Relaxed crystal structures

FeVO3 (R-3), relaxed in r2SCANh:
{"group": "R-3", "cell": {"a": 5.021, "c": 13.74}, "sites": [["Fe", "6c", 0, 0, 0.3585], ["V", "6c", 0, 0, 0.1516], ["O", "18f", 0.3074, 0.0043, 0.249]]}

Fe2V2O7 (P-1), relaxed in r2SCAN+U:
{"group": "P-1", "cell": {"a": 5.582, "b": 6.989, "c": 6.775, "alpha": 63.99, "beta": 103.34, "gamma": 108.44}, "sites": [["V", "2i", 0.2213, 0.087, 0.1285], ["Fe", "2i", 0.2276, 0.5957, 0.1378], ["V", "2i", 0.6843, 0.2482, 0.3952], ["Fe", "2i", 0.7046, 0.7515, 0.3996], ["O", "2i", 0.092, 0.8516, 0.0217], ["O", "2i", 0.5894, 0.7498, 0.1], ["O", "2i", 0.856, 0.4066, 0.1715], ["O", "2i", 0.3371, 0.3013, 0.2738], ["O", "2i", 0.5286, 0.987, 0.3276], ["O", "2i", 0.0571, 0.878, 0.3938], ["O", "2i", 0.2917, 0.5671, 0.4488]]}

Cr3V3O10 (P-1), relaxed in r2SCAN+U:
{"group": "P-1", "cell": {"a": 5.547, "b": 5.035, "c": 6.962, "alpha": 89.36, "beta": 109.38, "gamma": 116.98}, "sites": [["Cr", "2i", 0.2441, 0.6212, 0.2145], ["Cr", "1b", 0, 0, 0.5], ["V", "1a", 0, 0, 0], ["V", "2i", 0.7302, 0.3716, 0.283], ["O", "2i", 0.3827, 0.0366, 0.1629], ["O", "2i", 0.6208, 0.6439, 0.3418], ["O", "2i", 0.1706, 0.7434, 0.454], ["O", "2i", 0.8362, 0.5666, 0.0643], ["O", "2i", -0.002, 0.1926, 0.2473]]}

CrV5O10 (P-1), relaxed in r2SCAN+U:
{"group": "P-1", "cell": {"a": 5.608, "b": 5.04, "c": 6.946, "alpha": 90.83, "beta": 109.02, "gamma": 116.26}, "sites": [["V", "2i", 0.2631, 0.627, 0.2252], ["Cr", "1b", 0, 0, 0.5], ["V", "1a", 0, 0, 0], ["V", "2i", 0.732, 0.3596, 0.2743], ["O", "2i", 0.3946, 0.0507, 0.164], ["O", "2i", 0.6249, 0.652, 0.3397], ["O", "2i", 0.1625, 0.7373, 0.4496], ["O", "2i", 0.8454, 0.5815, 0.0613], ["O", "2i", -0.0078, 0.1922, 0.249]]}

Fe3V3O10 (P-1), relaxed in r2SCAN+U:
{"group": "P-1", "cell": {"a": 5.658, "b": 5.063, "c": 6.962, "alpha": 89.59, "beta": 108.97, "gamma": 117.46}, "sites": [["Fe", "2i", 0.2726, 0.6303, 0.2286], ["Fe", "1a", 0, 0, 0], ["V", "1b", 0, 0, 0.5], ["V", "2i", 0.7372, 0.3677, 0.2755], ["O", "2i", 0.3978, 0.0526, 0.1654], ["O", "2i", 0.6328, 0.6491, 0.346], ["O", "2i", 0.1685, 0.7385, 0.4521], ["O", "2i", 0.8382, 0.5772, 0.0612], ["O", "2i", 0.9915, 0.1952, 0.248]]}

Fe3V3O10 (P1), relaxed in r2SCAN+U:
{"group": "P1", "cell": {"a": 5.62, "b": 5.05, "c": 6.974, "alpha": 89.87, "beta": 108.55, "gamma": 116.96}, "sites": [["Fe", "1a", 0.272, 0.63, 0.228], ["Fe", "1a", 0.2706, 0.6419, 0.7281], ["Fe", "1a", -0.0122, 0.0023, 0.0024], ["V", "1a", -0.0071, -0.0099, 0.5037], ["V", "1a", 0.7354, 0.3587, 0.2791], ["V", "1a", 0.7333, 0.3768, 0.7771], ["O", "1a", 0.3987, 0.0552, 0.1661], ["O", "1a", 0.3906, 0.3349, 0.6653], ["O", "1a", 0.6303, 0.6475, 0.3484], ["O", "1a", 0.6242, 0.9808, 0.8473], ["O", "1a", 0.1586, 0.7341, 0.4463], ["O", "1a", 0.158, 0.4244, 0.9455], ["O", "1a", 0.8296, 0.5719, 0.0552], ["O", "1a", 0.8271, 0.2546, 0.5554], ["O", "1a", 0.9976, 0.1981, 0.2587], ["O", "1a", 0.991, 0.7948, 0.7546]]}
